Relaxed structures from a DFT study of interstitial H near the interface of pseudomorphic Al0.5Ga0.5N on GaN(0001)

They can include metastable forms and reference structures, such as a clean host or a free molecule. Learned potentials proposed many of the starting structures, and made any amorphous part.

A periodic cell (Al40Ga120HN160, charge +1), relaxed in r2SCAN:
321
Lattice="12.7344 0 0 0 11.0283 0 0 0 25.6158" pbc="T T T"
N 3.184 1.836 0.676
N 6.369 1.84 0.721
N 9.546 1.836 0.677
N 1.596 4.598 0.696
N 4.782 4.6 0.718
N 7.958 4.597 0.675
N 3.191 7.357 0.718
N 6.367 7.353 0.676
N 9.55 7.353 0.721
N 12.732 7.354 0.677
N 1.593 10.108 0.721
N 4.776 10.111 0.675
N 7.959 10.111 0.721
N 11.14 10.106 0.676
N 0.002 1.842 0.75
N 11.149 4.595 0.751
Ga 1.61 0.913 1.337
Ga 4.776 0.914 1.33
Ga 7.958 0.919 1.343
Ga 11.121 0.907 1.323
Ga 0.014 3.683 1.262
Ga 3.2 3.667 1.316
Ga 6.375 3.678 1.338
Ga 9.531 3.666 1.325
Ga 4.785 6.439 1.341
Ga 7.951 6.432 1.33
Ga 1.592 6.453 1.316
Ga 11.145 6.452 1.339
Ga 3.195 9.197 1.338
Ga 6.362 9.188 1.33
Ga 9.55 9.194 1.339
Ga 12.728 9.191 1.331
N 1.605 0.904 3.294
N 4.772 0.92 3.291
N 7.955 0.919 3.299
N 11.113 0.894 3.284
N 3.211 3.666 3.279
N 6.369 3.671 3.294
N 9.519 3.665 3.285
N 4.778 6.434 3.298
N 7.953 6.43 3.292
N 1.599 6.468 3.279
N 11.135 6.455 3.295
N 3.193 9.199 3.294
N 6.363 9.19 3.291
N 9.54 9.191 3.296
N 12.73 9.189 3.293
N 12.716 3.668 3.386
Ga 12.72 1.696 3.923
Ga 3.19 1.831 3.941
Ga 6.364 1.835 3.933
Ga 9.536 1.831 3.942
Ga 4.803 4.598 3.933
Ga 7.937 4.598 3.938
Ga 1.749 4.689 3.917
Ga 11.019 4.654 3.926
Ga 3.205 7.377 3.933
Ga 6.368 7.358 3.935
Ga 9.529 7.365 3.934
Ga 12.73 7.359 3.942
Ga 1.599 10.088 3.934
Ga 4.781 10.115 3.936
Ga 7.95 10.111 3.933
Ga 11.127 10.085 3.938
H 0.103 3.717 4.403
N 3.18 1.838 5.89
N 6.363 1.838 5.888
N 9.548 1.838 5.891
N 12.73 1.838 5.875
N 1.585 4.593 5.865
N 4.771 4.595 5.886
N 7.955 4.595 5.89
N 11.139 4.593 5.877
N 3.181 7.352 5.886
N 6.364 7.352 5.889
N 9.547 7.351 5.888
N 12.731 7.351 5.89
N 1.589 10.108 5.887
N 4.773 10.11 5.89
N 7.956 10.109 5.888
N 11.139 10.107 5.889
Ga 1.592 0.915 6.532
Ga 4.775 0.917 6.531
Ga 7.952 0.916 6.531
Ga 11.133 0.915 6.533
Ga 3.185 3.672 6.531
Ga 6.363 3.673 6.532
Ga 9.542 3.673 6.534
Ga 1.589 6.439 6.531
Ga 4.774 6.434 6.53
Ga 7.954 6.434 6.531
Ga 11.137 6.437 6.533
Ga 3.183 9.191 6.532
Ga 6.365 9.19 6.53
Ga 9.544 9.19 6.532
Ga 12.731 9.191 6.531
Ga 12.725 3.673 6.573
N 1.587 0.919 8.482
N 4.771 0.919 8.481
N 7.956 0.919 8.484
N 11.14 0.919 8.481
N 3.178 3.676 8.478
N 6.363 3.675 8.484
N 9.549 3.676 8.482
N 12.731 3.675 8.496
N 1.589 6.431 8.478
N 4.772 6.432 8.482
N 7.956 6.433 8.481
N 11.139 6.431 8.483
N 3.18 9.19 8.483
N 6.364 9.19 8.481
N 9.547 9.19 8.484
N 12.732 9.189 8.481
Ga 3.182 1.838 9.122
Ga 6.363 1.836 9.124
Ga 9.547 1.837 9.123
Ga 12.73 1.829 9.132
Ga 1.596 4.598 9.129
Ga 4.772 4.595 9.123
Ga 7.955 4.596 9.122
Ga 11.132 4.597 9.132
Ga 3.181 7.351 9.123
Ga 6.365 7.353 9.121
Ga 9.545 7.352 9.124
Ga 12.732 7.352 9.122
Ga 1.588 10.107 9.124
Ga 4.774 10.109 9.121
Ga 7.954 10.108 9.124
Ga 11.14 10.108 9.122
N 3.183 1.839 11.072
N 6.362 1.836 11.078
N 9.551 1.839 11.073
N 12.729 1.836 11.081
N 1.591 4.596 11.075
N 4.77 4.593 11.077
N 7.959 4.596 11.072
N 11.137 4.593 11.081
N 0 7.353 11.072
N 3.178 7.35 11.077
N 6.367 7.353 11.072
N 9.546 7.35 11.078
N 1.587 10.108 11.077
N 4.775 10.11 11.072
N 7.954 10.107 11.078
N 11.142 10.11 11.072
Ga 1.592 0.919 11.712
Ga 4.771 0.917 11.72
Ga 7.957 0.919 11.71
Ga 11.137 0.917 11.722
Ga 3.18 3.674 11.722
Ga 6.366 3.676 11.709
Ga 9.545 3.674 11.722
Ga 12.733 3.676 11.713
Ga 1.587 6.433 11.722
Ga 4.774 6.434 11.709
Ga 7.954 6.432 11.72
Ga 11.141 6.435 11.712
Ga 3.183 9.191 11.709
Ga 6.362 9.189 11.72
Ga 9.549 9.191 11.71
Ga 12.73 9.189 11.72
N 1.622 0.937 13.661
N 4.742 0.901 13.683
N 7.989 0.938 13.66
N 11.11 0.901 13.685
N 0.03 3.694 13.662
N 3.151 3.658 13.684
N 6.397 3.695 13.66
N 9.518 3.658 13.685
N 1.559 6.415 13.684
N 7.926 6.415 13.684
N 4.805 6.451 13.66
N 11.173 6.452 13.661
N 3.213 9.209 13.66
N 6.334 9.172 13.683
N 9.581 9.209 13.66
N 12.701 9.172 13.684
Ga 0 1.839 14.281
Al 3.182 1.838 14.268
Ga 6.367 1.839 14.279
Al 9.549 1.838 14.268
Al 1.591 4.595 14.269
Ga 4.775 4.596 14.28
Al 7.957 4.595 14.267
Ga 11.142 4.596 14.281
Ga 3.183 7.353 14.28
Al 6.366 7.352 14.267
Ga 9.55 7.353 14.28
Al 12.733 7.352 14.268
Ga 1.591 10.11 14.28
Al 4.774 10.109 14.267
Ga 7.959 10.11 14.279
Al 11.141 10.109 14.268
N 3.149 1.819 16.163
N 9.517 1.819 16.163
N 0.029 1.856 16.238
N 6.396 1.856 16.237
N 1.558 4.576 16.163
N 4.804 4.612 16.237
N 7.925 4.576 16.162
N 11.171 4.612 16.238
N 6.333 7.333 16.161
N 12.7 7.333 16.163
N 3.212 7.37 16.237
N 9.58 7.37 16.238
N 1.62 10.127 16.238
N 4.741 10.091 16.161
N 7.988 10.127 16.237
N 11.109 10.091 16.163
Al 1.595 0.922 16.803
Ga 4.766 0.915 16.805
Al 7.963 0.922 16.801
Ga 11.134 0.915 16.807
Al 0.003 3.679 16.803
Ga 3.174 3.672 16.807
Al 6.371 3.679 16.801
Ga 9.542 3.672 16.807
Ga 1.583 6.429 16.807
Al 4.779 6.436 16.801
Ga 7.95 6.429 16.805
Al 11.146 6.436 16.803
Al 3.187 9.193 16.801
Ga 6.358 9.186 16.804
Al 9.554 9.193 16.802
Ga 12.725 9.186 16.807
N 1.625 0.94 18.698
N 7.994 0.94 18.696
N 0.035 3.697 18.699
N 6.402 3.697 18.696
N 4.81 6.454 18.696
N 11.177 6.453 18.698
N 3.218 9.211 18.696
N 9.586 9.211 18.696
N 4.742 0.901 18.766
N 11.111 0.902 18.768
N 3.15 3.658 18.768
N 9.519 3.658 18.768
N 1.559 6.415 18.768
N 7.927 6.415 18.766
N 6.335 9.172 18.764
N 12.702 9.172 18.768
Ga 0.007 1.843 19.335
Al 3.179 1.836 19.333
Ga 6.374 1.843 19.331
Al 9.546 1.836 19.333
Al 1.587 4.593 19.335
Ga 4.783 4.6 19.332
Al 7.955 4.593 19.332
Ga 11.15 4.6 19.335
Al 12.729 7.35 19.334
Ga 3.191 7.357 19.332
Al 6.363 7.351 19.33
Ga 9.558 7.357 19.332
Ga 1.599 10.114 19.332
Al 4.771 10.107 19.331
Ga 7.966 10.114 19.331
Al 11.138 10.107 19.332
N 3.148 1.819 21.229
N 9.516 1.819 21.229
N 1.556 4.575 21.232
N 7.925 4.575 21.227
N 6.332 7.333 21.224
N 12.699 7.332 21.23
N 4.74 10.089 21.225
N 11.107 10.091 21.228
N 0.031 1.858 21.303
N 6.399 1.857 21.295
N 4.807 4.614 21.297
N 11.175 4.613 21.302
N 3.215 7.371 21.297
N 9.583 7.371 21.297
N 1.623 10.129 21.298
N 7.99 10.128 21.295
Al 1.596 0.922 21.863
Ga 4.768 0.914 21.857
Al 7.963 0.922 21.86
Ga 11.134 0.915 21.861
Al 0.005 3.68 21.868
Ga 3.177 3.672 21.86
Al 6.372 3.679 21.859
Ga 9.542 3.672 21.86
Ga 1.584 6.43 21.86
Al 4.781 6.437 21.859
Ga 7.95 6.43 21.858
Al 11.146 6.437 21.863
Al 3.189 9.194 21.859
Ga 6.359 9.186 21.857
Al 9.554 9.194 21.86
Ga 12.726 9.187 21.858
N 1.626 0.941 23.765
N 4.742 0.9 23.82
N 7.995 0.941 23.758
N 11.11 0.9 23.829
N 0.037 3.698 23.777
N 3.151 3.658 23.827
N 6.405 3.697 23.757
N 9.519 3.658 23.828
N 1.56 6.415 23.827
N 7.924 6.415 23.82
N 4.814 6.456 23.756
N 11.178 6.453 23.765
N 3.221 9.214 23.757
N 6.333 9.172 23.82
N 9.586 9.212 23.758
N 12.7 9.171 23.822
Ga 0.005 1.835 24.382
Al 3.185 1.836 24.389
Ga 6.373 1.841 24.381
Al 9.545 1.836 24.391
Al 1.597 4.599 24.388
Ga 4.786 4.602 24.378
Al 7.955 4.597 24.389
Ga 11.143 4.601 24.383
Ga 3.195 7.359 24.378
Al 6.366 7.354 24.39
Ga 9.551 7.358 24.38
Al 12.732 7.354 24.389
Ga 1.598 10.109 24.38
Al 4.775 10.11 24.39
Ga 7.962 10.113 24.381
Al 11.139 10.105 24.39

A periodic cell (Al40Ga120HN160, charge +1), relaxed in r2SCAN:
321
Lattice="12.7344 0 0 0 11.0283 0 0 0 25.6158" pbc="T T T"
N 0.002 1.837 0.721
N 3.184 1.839 0.675
N 6.368 1.84 0.721
N 9.549 1.834 0.676
N 1.593 4.593 0.676
N 4.778 4.597 0.721
N 7.954 4.593 0.677
N 0.005 7.355 0.696
N 3.192 7.357 0.718
N 6.367 7.354 0.675
N 1.6 10.114 0.718
N 4.775 10.11 0.676
N 7.959 10.11 0.721
N 11.14 10.111 0.677
N 11.145 4.599 0.75
N 9.558 7.351 0.752
Ga 1.603 0.926 1.337
Ga 4.771 0.917 1.33
Ga 7.959 0.922 1.339
Ga 11.137 0.92 1.331
Ga 0.019 3.67 1.337
Ga 3.184 3.671 1.33
Ga 6.367 3.676 1.343
Ga 9.53 3.663 1.323
Ga 1.609 6.424 1.316
Ga 4.784 6.435 1.337
Ga 7.94 6.423 1.325
Ga 11.159 6.44 1.264
Ga 0 9.21 1.315
Ga 3.194 9.196 1.341
Ga 6.36 9.189 1.33
Ga 9.553 9.209 1.339
N 1.602 0.928 3.294
N 4.771 0.919 3.291
N 7.948 0.918 3.296
N 11.138 0.917 3.293
N 0.013 3.661 3.294
N 3.18 3.678 3.291
N 6.363 3.676 3.299
N 9.521 3.65 3.284
N 1.62 6.423 3.278
N 4.778 6.428 3.294
N 7.928 6.422 3.285
N 0.007 9.226 3.278
N 3.187 9.191 3.298
N 6.361 9.187 3.292
N 9.543 9.21 3.295
N 11.122 6.425 3.386
Ga 0.007 1.817 3.933
Ga 3.19 1.844 3.936
Ga 6.358 1.839 3.933
Ga 9.535 1.813 3.938
Ga 11.126 4.452 3.923
Ga 1.598 4.588 3.941
Ga 4.772 4.592 3.933
Ga 7.944 4.588 3.942
Ga 0.16 7.449 3.917
Ga 3.212 7.355 3.933
Ga 6.346 7.355 3.938
Ga 9.429 7.409 3.927
Ga 1.614 10.135 3.933
Ga 4.776 10.114 3.935
Ga 7.938 10.122 3.934
Ga 11.138 10.116 3.942
H 11.262 6.471 4.4
N 3.181 1.838 5.889
N 6.364 1.837 5.888
N 9.548 1.836 5.889
N 12.731 1.836 5.887
N 1.588 4.595 5.889
N 4.772 4.595 5.888
N 7.956 4.594 5.891
N 11.138 4.595 5.874
N 12.728 7.35 5.864
N 3.18 7.352 5.886
N 6.364 7.352 5.89
N 9.547 7.35 5.878
N 1.589 10.108 5.886
N 4.773 10.109 5.889
N 7.955 10.108 5.888
N 11.139 10.108 5.89
Ga 1.591 0.92 6.532
Ga 4.773 0.919 6.529
Ga 7.952 0.918 6.532
Ga 11.14 0.92 6.531
Ga 0 3.672 6.531
Ga 3.183 3.674 6.53
Ga 6.361 3.673 6.531
Ga 9.542 3.672 6.533
Ga 1.594 6.429 6.531
Ga 4.772 6.43 6.532
Ga 7.95 6.43 6.534
Ga 3.183 9.191 6.53
Ga 6.362 9.191 6.531
Ga 9.545 9.194 6.533
Ga 12.731 9.196 6.531
Ga 11.133 6.43 6.572
N 1.588 0.918 8.483
N 4.772 0.919 8.481
N 7.956 0.918 8.484
N 11.14 0.918 8.481
N 3.18 3.676 8.481
N 6.364 3.676 8.484
N 9.549 3.676 8.481
N 12.73 3.676 8.482
N 1.587 6.434 8.478
N 4.771 6.432 8.484
N 7.957 6.433 8.482
N 11.14 6.432 8.495
N 3.18 9.189 8.482
N 6.364 9.189 8.481
N 9.548 9.188 8.483
N 12.731 9.187 8.478
Ga 3.182 1.838 9.121
Ga 6.362 1.837 9.124
Ga 9.548 1.836 9.122
Ga 12.731 1.835 9.124
Ga 1.59 4.595 9.121
Ga 4.771 4.593 9.124
Ga 7.956 4.594 9.123
Ga 11.138 4.587 9.132
Ga 0.004 7.355 9.129
Ga 3.18 7.352 9.123
Ga 6.364 7.353 9.122
Ga 9.54 7.354 9.132
Ga 1.589 10.108 9.123
Ga 4.774 10.11 9.121
Ga 7.953 10.108 9.124
Ga 11.141 10.109 9.122
N 3.183 1.839 11.072
N 6.362 1.836 11.078
N 9.551 1.839 11.072
N 12.729 1.837 11.077
N 1.591 4.596 11.071
N 4.77 4.593 11.078
N 7.959 4.596 11.073
N 11.138 4.593 11.081
N 3.178 7.35 11.077
N 0 7.353 11.075
N 6.367 7.353 11.072
N 9.546 7.35 11.081
N 1.586 10.107 11.077
N 4.775 10.11 11.072
N 7.955 10.107 11.078
N 11.143 10.11 11.072
Ga 1.591 0.919 11.709
Ga 4.771 0.917 11.72
Ga 7.958 0.919 11.71
Ga 11.138 0.918 11.72
Ga 0 3.676 11.711
Ga 3.179 3.674 11.72
Ga 6.366 3.676 11.71
Ga 9.545 3.674 11.722
Ga 1.588 6.431 11.722
Ga 4.774 6.433 11.709
Ga 7.953 6.431 11.722
Ga 11.141 6.433 11.713
Ga 3.182 9.191 11.709
Ga 6.362 9.189 11.72
Ga 9.55 9.192 11.711
Ga 12.73 9.19 11.722
N 1.622 0.937 13.66
N 4.743 0.901 13.683
N 7.989 0.937 13.66
N 11.11 0.901 13.684
N 0.03 3.694 13.661
N 3.151 3.658 13.683
N 6.397 3.695 13.66
N 9.518 3.658 13.685
N 1.559 6.415 13.684
N 7.926 6.415 13.684
N 4.805 6.452 13.66
N 11.173 6.451 13.661
N 3.213 9.208 13.659
N 6.335 9.172 13.683
N 9.581 9.209 13.661
N 12.701 9.172 13.684
Ga 0 1.839 14.28
Al 3.182 1.838 14.266
Ga 6.367 1.839 14.279
Al 9.55 1.838 14.268
Al 1.591 4.595 14.268
Ga 4.775 4.596 14.279
Al 7.958 4.595 14.268
Ga 11.142 4.596 14.281
Al -0.001 7.352 14.268
Ga 3.184 7.353 14.28
Al 6.366 7.352 14.267
Ga 9.55 7.353 14.281
Ga 1.592 10.11 14.28
Al 4.774 10.109 14.266
Ga 7.959 10.11 14.28
Al 11.141 10.109 14.268
N 3.15 1.819 16.161
N 9.517 1.819 16.162
N 0.029 1.856 16.238
N 6.396 1.855 16.237
N 1.558 4.576 16.163
N 4.804 4.612 16.237
N 7.926 4.576 16.163
N 11.171 4.613 16.238
N 6.334 7.333 16.162
N 12.7 7.333 16.163
N 3.212 7.369 16.237
N 9.58 7.369 16.238
N 1.62 10.127 16.237
N 4.742 10.09 16.161
N 7.988 10.126 16.237
N 11.109 10.09 16.163
Al 1.595 0.922 16.801
Ga 4.767 0.915 16.804
Al 7.963 0.922 16.801
Ga 11.134 0.914 16.807
Al 0.004 3.679 16.802
Ga 3.175 3.672 16.805
Al 6.371 3.679 16.801
Ga 9.542 3.672 16.807
Ga 1.583 6.429 16.807
Al 4.779 6.436 16.801
Ga 7.95 6.429 16.807
Al 11.146 6.436 16.803
Al 3.187 9.193 16.801
Ga 6.359 9.186 16.805
Al 9.555 9.193 16.803
Ga 12.726 9.186 16.807
N 1.626 0.94 18.696
N 7.994 0.94 18.696
N 0.034 3.697 18.698
N 6.403 3.697 18.696
N 4.811 6.454 18.696
N 11.178 6.454 18.699
N 3.218 9.211 18.696
N 9.586 9.21 18.698
N 4.743 0.901 18.764
N 11.11 0.9 18.768
N 3.151 3.658 18.766
N 9.519 3.658 18.768
N 1.559 6.415 18.768
N 7.928 6.415 18.768
N 6.335 9.172 18.766
N 12.702 9.171 18.768
Ga 0.007 1.843 19.332
Al 3.179 1.836 19.33
Ga 6.374 1.843 19.331
Al 9.546 1.836 19.332
Al 1.587 4.593 19.333
Ga 4.783 4.6 19.331
Al 7.955 4.593 19.333
Ga 11.15 4.6 19.335
Al 12.73 7.35 19.335
Ga 3.191 7.357 19.332
Al 6.363 7.35 19.332
Ga 9.559 7.357 19.335
Ga 1.599 10.114 19.332
Al 4.771 10.107 19.33
Ga 7.966 10.114 19.332
Al 11.138 10.107 19.333
N 3.149 1.818 21.224
N 9.516 1.819 21.228
N 1.556 4.575 21.229
N 7.925 4.576 21.229
N 6.334 7.332 21.227
N 12.699 7.332 21.232
N 4.741 10.09 21.224
N 11.107 10.089 21.229
N 0.032 1.858 21.298
N 6.399 1.857 21.295
N 4.808 4.614 21.295
N 11.174 4.615 21.303
N 3.216 7.371 21.297
N 9.584 7.37 21.302
N 1.623 10.128 21.297
N 7.992 10.128 21.297
Al 1.597 0.923 21.859
Ga 4.767 0.915 21.857
Al 7.963 0.922 21.86
Ga 11.134 0.915 21.858
Al 0.005 3.679 21.863
Ga 3.177 3.671 21.857
Al 6.371 3.679 21.86
Ga 9.543 3.672 21.861
Ga 1.585 6.429 21.859
Al 4.781 6.436 21.859
Ga 7.951 6.429 21.86
Al 11.148 6.437 21.867
Al 3.19 9.194 21.859
Ga 6.358 9.186 21.858
Al 9.555 9.193 21.863
Ga 12.727 9.187 21.86
N 1.629 0.942 23.757
N 4.742 0.9 23.82
N 7.995 0.941 23.758
N 11.109 0.899 23.821
N 0.035 3.698 23.765
N 3.151 3.657 23.82
N 6.404 3.698 23.758
N 9.519 3.657 23.829
N 1.56 6.415 23.827
N 7.928 6.415 23.829
N 4.814 6.454 23.757
N 11.181 6.455 23.776
N 3.222 9.213 23.756
N 6.333 9.172 23.82
N 9.587 9.21 23.765
N 12.703 9.172 23.827
Ga 0.006 1.838 24.38
Al 3.184 1.838 24.389
Ga 6.371 1.842 24.381
Al 9.548 1.833 24.39
Al 1.593 4.593 24.389
Ga 4.781 4.598 24.381
Al 7.954 4.593 24.391
Ga 11.148 4.592 24.382
Al 0.006 7.356 24.388
Ga 3.195 7.359 24.377
Al 6.364 7.354 24.389
Ga 9.552 7.358 24.384
Ga 1.603 10.116 24.378
Al 4.775 10.11 24.39
Ga 7.96 10.114 24.381
Al 11.141 10.11 24.389

A periodic cell (Al40Ga120HN160, charge +1), relaxed in r2SCAN:
321
Lattice="12.7344 0 0 0 11.0283 0 0 0 25.6158" pbc="T T T"
N 0.003 1.83 0.722
N 3.186 1.825 0.673
N 6.373 1.836 0.724
N 9.551 1.833 0.68
N 1.596 4.589 0.685
N 4.788 4.596 0.718
N 7.963 4.591 0.679
N 11.145 4.594 0.725
N -0.001 7.349 0.679
N 6.371 7.349 0.679
N 9.557 7.349 0.727
N 3.193 7.353 0.721
N 1.596 10.105 0.725
N 4.778 10.104 0.678
N 7.964 10.107 0.725
N 11.143 10.104 0.68
Ga 1.598 0.915 1.337
Ga 4.777 0.909 1.325
Ga 7.967 0.918 1.342
Ga 11.137 0.91 1.328
Ga -0.001 3.668 1.322
Ga 3.198 3.66 1.294
Ga 6.381 3.675 1.338
Ga 9.547 3.668 1.328
Ga 1.592 6.438 1.309
Ga 4.787 6.436 1.337
Ga 7.959 6.428 1.33
Ga 11.15 6.433 1.343
Ga 3.193 9.193 1.339
Ga 6.367 9.184 1.329
Ga 9.557 9.189 1.343
Ga 12.731 9.185 1.328
N 1.594 0.915 3.299
N 4.778 0.913 3.291
N 7.962 0.917 3.301
N 11.141 0.913 3.294
N 0.008 3.667 3.293
N 3.218 3.653 3.27
N 6.377 3.675 3.299
N 9.554 3.67 3.295
N 1.6 6.429 3.285
N 4.782 6.434 3.299
N 7.963 6.429 3.294
N 11.153 6.427 3.308
N 0.002 9.184 3.295
N 3.188 9.189 3.3
N 6.368 9.186 3.293
N 9.554 9.185 3.302
Ga 1.637 4.568 3.772
Ga 3.189 1.82 3.915
Ga 6.37 1.835 3.923
Ga 9.551 1.832 3.93
Ga 12.732 1.826 3.92
Ga 4.792 4.598 3.911
Ga 7.965 4.595 3.927
Ga 11.14 4.585 3.92
Ga 9.554 7.348 3.928
Ga 0.006 7.354 3.924
Ga 3.193 7.354 3.92
Ga 6.376 7.353 3.928
Ga 1.594 10.103 3.925
Ga 4.782 10.106 3.926
Ga 7.961 10.105 3.926
Ga 11.142 10.103 3.927
H 0.632 5.145 5.502
N 1.473 4.661 5.848
N 6.359 1.845 5.884
N 9.545 1.837 5.89
N 12.721 1.804 5.886
N 3.159 1.853 5.88
N 4.749 4.607 5.877
N 7.949 4.598 5.887
N 11.151 4.583 5.894
N 0.015 7.341 5.896
N 9.556 7.344 5.889
N 3.207 7.374 5.886
N 6.371 7.356 5.888
N 1.591 10.104 5.887
N 4.778 10.124 5.886
N 7.958 10.109 5.887
N 11.136 10.096 5.886
Ga 1.582 0.903 6.532
Ga 4.776 0.925 6.523
Ga 7.95 0.918 6.524
Ga 11.118 0.893 6.529
Ga 3.233 3.647 6.537
Ga 6.364 3.678 6.523
Ga 9.532 3.673 6.525
Ga 4.788 6.447 6.531
Ga 7.96 6.436 6.527
Ga 11.138 6.431 6.54
Ga 3.195 9.215 6.529
Ga 6.368 9.196 6.525
Ga 9.543 9.182 6.526
Ga 12.727 9.195 6.527
Ga 12.641 3.566 6.605
Ga 1.642 6.561 6.604
N 1.582 0.918 8.484
N 4.763 0.929 8.475
N 7.949 0.921 8.48
N 11.133 0.916 8.482
N 3.157 3.69 8.457
N 6.351 3.681 8.476
N 9.541 3.677 8.479
N 12.72 3.664 8.515
N 1.594 6.446 8.513
N 4.771 6.438 8.483
N 7.954 6.434 8.479
N 11.14 6.431 8.49
N 3.18 9.194 8.484
N 6.36 9.195 8.479
N 9.544 9.188 8.482
N 12.729 9.19 8.48
Ga 3.171 1.837 9.121
Ga 6.359 1.841 9.12
Ga 9.541 1.838 9.121
Ga 12.722 1.816 9.148
Ga 1.577 4.602 9.132
Ga 4.768 4.604 9.122
Ga 7.949 4.598 9.119
Ga 11.119 4.598 9.14
Ga 3.196 7.366 9.147
Ga 6.368 7.359 9.121
Ga 9.542 7.353 9.126
Ga 12.72 7.362 9.138
Ga 1.586 10.106 9.127
Ga 4.774 10.117 9.121
Ga 7.952 10.111 9.121
Ga 11.134 10.107 9.123
N 3.178 1.845 11.066
N 6.358 1.839 11.073
N 9.546 1.84 11.071
N 12.725 1.833 11.09
N 1.586 4.598 11.073
N 4.762 4.594 11.071
N 7.953 4.597 11.069
N 11.132 4.594 11.085
N 3.179 7.354 11.089
N 6.364 7.355 11.071
N 9.543 7.351 11.078
N 12.73 7.355 11.081
N 1.585 10.108 11.079
N 4.772 10.115 11.07
N 7.951 10.109 11.075
N 11.139 10.11 11.073
Ga 1.589 0.919 11.716
Ga 4.768 0.922 11.72
Ga 7.953 0.92 11.709
Ga 11.13 0.915 11.727
Ga 3.175 3.677 11.725
Ga 6.361 3.677 11.708
Ga 9.538 3.674 11.724
Ga 12.727 3.676 11.716
Ga 1.585 6.435 11.727
Ga 4.775 6.435 11.715
Ga 7.951 6.432 11.721
Ga 11.136 6.436 11.718
Ga 3.182 9.197 11.717
Ga 6.36 9.191 11.72
Ga 9.545 9.191 11.711
Ga 12.726 9.192 11.727
N 1.62 0.938 13.662
N 4.739 0.903 13.681
N 7.985 0.938 13.658
N 11.106 0.9 13.686
N 0.027 3.695 13.662
N 3.147 3.659 13.683
N 6.393 3.695 13.657
N 9.514 3.658 13.684
N 1.557 6.415 13.685
N 7.924 6.415 13.682
N 4.804 6.451 13.661
N 11.17 6.452 13.663
N 3.212 9.21 13.663
N 6.332 9.173 13.682
N 9.578 9.209 13.66
N 12.7 9.173 13.686
Al 3.18 1.839 14.271
Ga 6.364 1.84 14.28
Al 9.545 1.838 14.27
Ga 12.731 1.838 14.283
Al 1.587 4.595 14.272
Ga 4.773 4.596 14.283
Al 7.954 4.596 14.269
Ga 11.138 4.596 14.284
Ga 3.182 7.354 14.283
Al 6.364 7.353 14.269
Ga 9.547 7.354 14.283
Al 12.73 7.353 14.272
Ga 1.589 10.11 14.285
Al 4.773 10.111 14.269
Ga 7.956 10.111 14.281
Al 11.138 10.109 14.271
N 3.148 1.819 16.162
N 9.515 1.818 16.162
N 0.027 1.855 16.237
N 6.394 1.855 16.235
N 1.556 4.575 16.163
N 4.802 4.612 16.237
N 7.923 4.575 16.161
N 11.169 4.611 16.238
N 6.332 7.333 16.161
N 12.699 7.332 16.163
N 3.211 7.369 16.237
N 9.578 7.369 16.237
N 1.619 10.126 16.239
N 4.74 10.09 16.161
N 7.986 10.126 16.236
N 11.107 10.089 16.163
Al 1.594 0.921 16.805
Ga 4.765 0.914 16.809
Al 7.961 0.921 16.803
Ga 11.132 0.914 16.809
Al 0.002 3.678 16.805
Ga 3.173 3.671 16.81
Al 6.369 3.678 16.804
Ga 9.54 3.671 16.808
Ga 1.582 6.428 16.81
Al 4.778 6.435 16.804
Ga 7.948 6.428 16.808
Al 11.144 6.435 16.805
Al 3.186 9.193 16.804
Ga 6.357 9.185 16.808
Al 9.552 9.192 16.804
Ga 12.724 9.185 16.81
N 1.626 0.938 18.697
N 7.993 0.938 18.696
N 0.034 3.695 18.697
N 6.401 3.695 18.696
N 4.809 6.452 18.697
N 11.177 6.452 18.697
N 3.218 9.209 18.696
N 9.585 9.209 18.696
N 4.742 0.899 18.766
N 11.11 0.899 18.766
N 3.151 3.656 18.767
N 9.518 3.656 18.766
N 1.559 6.413 18.767
N 7.926 6.413 18.766
N 6.334 9.17 18.765
N 12.701 9.17 18.767
Ga 0.006 1.841 19.336
Al 3.179 1.834 19.335
Ga 6.374 1.841 19.335
Al 9.545 1.834 19.334
Al 1.587 4.591 19.335
Ga 4.782 4.598 19.335
Al 7.954 4.591 19.334
Ga 11.149 4.598 19.336
Al 6.362 7.348 19.334
Al 12.729 7.348 19.335
Ga 3.191 7.355 19.335
Ga 9.557 7.355 19.335
Ga 1.599 10.112 19.335
Al 4.771 10.105 19.334
Ga 7.966 10.112 19.335
Al 11.137 10.105 19.334
N 3.149 1.815 21.228
N 9.516 1.815 21.227
N 1.557 4.572 21.229
N 7.925 4.573 21.226
N 6.333 7.33 21.226
N 12.7 7.329 21.228
N 4.741 10.086 21.226
N 11.107 10.086 21.227
N 0.031 1.854 21.298
N 6.4 1.854 21.296
N 4.808 4.611 21.298
N 11.175 4.611 21.298
N 3.216 7.368 21.297
N 9.583 7.368 21.297
N 1.623 10.125 21.296
N 7.991 10.125 21.297
Al 1.597 0.919 21.862
Ga 4.769 0.911 21.86
Al 7.964 0.919 21.863
Ga 11.133 0.911 21.861
Al 0.005 3.676 21.864
Ga 3.176 3.669 21.862
Al 6.374 3.676 21.862
Ga 9.543 3.668 21.861
Ga 1.584 6.426 21.862
Al 4.782 6.434 21.862
Ga 7.952 6.426 21.862
Al 11.147 6.434 21.863
Al 3.189 9.191 21.862
Ga 6.36 9.183 21.861
Al 9.556 9.19 21.864
Ga 12.726 9.183 21.861
N 1.629 0.935 23.759
N 4.745 0.895 23.822
N 7.997 0.937 23.76
N 11.109 0.895 23.823
N 0.038 3.694 23.763
N 3.153 3.653 23.826
N 6.408 3.693 23.759
N 9.519 3.653 23.823
N 1.56 6.411 23.826
N 7.928 6.41 23.824
N 4.815 6.453 23.758
N 11.18 6.451 23.76
N 3.222 9.209 23.759
N 6.336 9.168 23.823
N 9.588 9.208 23.761
N 12.702 9.168 23.823
Ga 0.006 1.835 24.38
Al 3.184 1.829 24.386
Ga 6.375 1.838 24.383
Al 9.55 1.833 24.393
Al 1.592 4.59 24.391
Ga 4.787 4.597 24.377
Al 7.96 4.591 24.393
Ga 11.147 4.596 24.382
Al 6.369 7.349 24.392
Al 12.732 7.349 24.391
Ga 3.193 7.354 24.38
Ga 9.558 7.352 24.386
Ga 1.599 10.108 24.383
Al 4.777 10.104 24.392
Ga 7.966 10.109 24.385
Al 11.141 10.104 24.393
